Relaxed crystal structures

Nb2O5 (C2/m), relaxed in r2SCANh:
{"group": "C2/m", "cell": {"a": 28.669, "b": 3.789, "c": 17.66, "beta": 125.07}, "sites": [["Nb", "4i", 0.0204, 0, 0.3709], ["Nb", "4i", 0.0614, 0, 0.1015], ["Nb", "4i", 0.0751, 0, 0.9024], ["Nb", "4i", 0.1121, 0, 0.6332], ["Nb", "4i", 0.1549, 0, 0.3715], ["Nb", "4i", 0.2078, 0, 0.9021], ["Nb", "4i", 0.2476, 0, 0.6326], ["Nb", "4i", 0.3416, 0, 0.8994], ["O", "4i", 0.015, 0, 0.9404], ["O", "4i", 0.0247, 0, 0.783], ["O", "4i", 0.0521, 0, 0.6478], ["O", "4i", 0.0654, 0, 0.5004], ["O", "4i", 0.0918, 0, 0.3684], ["O", "4i", 0.102, 0, 0.2236], ["O", "4i", 0.1299, 0, 0.0741], ["O", "4i", 0.1448, 0, 0.9135], ["O", "4i", 0.1689, 0, 0.7804], ["O", "4i", 0.1876, 0, 0.6374], ["O", "4i", 0.208, 0, 0.5012], ["O", "4i", 0.23, 0, 0.3582], ["O", "4i", 0.2734, 0, 0.0614], ["O", "4i", 0.2854, 0, 0.9146], ["O", "4i", 0.3042, 0, 0.7765], ["O", "4i", 0.3311, 0, 0.6404], ["O", "4i", 0.3765, 0, 0.3558], ["O", "4i", 0.4114, 0, 0.055], ["O", "4i", 0.4254, 0, 0.9113], ["O", "4i", 0.4808, 0, 0.647]]}

ScNbO4 (P2/c), relaxed in r2SCANh:
{"group": "P2/c", "cell": {"a": 4.811, "b": 5.671, "c": 5.083, "beta": 91.13}, "sites": [["Sc", "2e", 0, 0.1822, 0.25], ["Nb", "2f", 0.5, 0.6834, 0.25], ["O", "4g", 0.2361, 0.1146, 0.5932], ["O", "4g", 0.2818, 0.3939, 0.0618]]}

LiNb2O5 (P21/c), relaxed in r2SCANh:
{"group": "P2_1/n", "cell": {"a": 10.526, "b": 5.274, "c": 7.177, "beta": 111.23}, "sites": [["Li", "2a", 0, 0, 0], ["Li", "2d", 0, 0, 0.5], ["Nb", "4e", 0.1336, 0.4917, 0.2178], ["Nb", "4e", 0.1323, 0.5358, 0.7241], ["O", "4e", -0.0058, 0.2247, 0.2464], ["O", "4e", 0.084, 0.6444, 0.4488], ["O", "4e", 0.9228, 0.6505, 0.0683], ["O", "4e", 0.1972, 0.1903, 0.6653], ["O", "4e", 0.1974, 0.8396, 0.1755]]}

Nb2O4F (P21/c), relaxed in r2SCANh:
{"group": "P2_1/n", "cell": {"a": 10.635, "b": 5.39, "c": 7.536, "beta": 111.74}, "sites": [["Nb", "4e", 0.094, 0.4678, 0.1714], ["Nb", "4e", 0.1271, 0.5461, 0.6972], ["O", "4e", 0.0019, 0.2199, 0.2353], ["O", "4e", 0.083, 0.6136, 0.4395], ["O", "4e", 0.9085, 0.6425, 0.0862], ["O", "4e", 0.2264, 0.2439, 0.682], ["F", "4e", 0.2185, 0.7716, 0.2047]]}

Sr5Nb4O15 (P-3c1), relaxed in r2SCANh:
{"group": "P-3c1", "cell": {"a": 5.657, "c": 22.917}, "sites": [["Sr", "2a", 0, 0, 0.25], ["Sr", "4d", "1/3", "2/3", 0.0296], ["Sr", "4d", "1/3", "2/3", 0.3583], ["Nb", "4c", 0, 0, 0.0907], ["Nb", "4d", "1/3", "2/3", 0.1972], ["O", "6f", 0.458, 0, 0.25], ["O", "12g", 0.103, 0.3318, 0.4443], ["O", "12g", 0.121, 0.3323, 0.654]]}

AlNbO4 (C2/m), relaxed in r2SCANh:
{"group": "C2/m", "cell": {"a": 12.098, "b": 3.758, "c": 6.461, "beta": 107.74}, "sites": [["Al", "4i", 0.202, 0, 0.3234], ["Nb", "4i", 0.1048, 0, 0.7368], ["O", "4i", 0.0571, 0, 0.3625], ["O", "4i", 0.1409, 0, 0.0261], ["O", "4i", 0.2629, 0, 0.6418], ["O", "4i", 0.3577, 0, 0.2964]]}

SnNb2O6 (C2/c), relaxed in r2SCANh:
{"group": "C2/c", "cell": {"a": 17.114, "b": 4.879, "c": 5.574, "beta": 91.37}, "sites": [["Sn", "4e", 0, 0.2273, 0.25], ["Nb", "8f", 0.1699, 0.2411, 0.6752], ["O", "8f", 0.073, 0.0806, 0.5936], ["O", "8f", 0.1435, 0.4602, 0.9266], ["O", "8f", 0.2191, 0.0604, 0.3514]]}
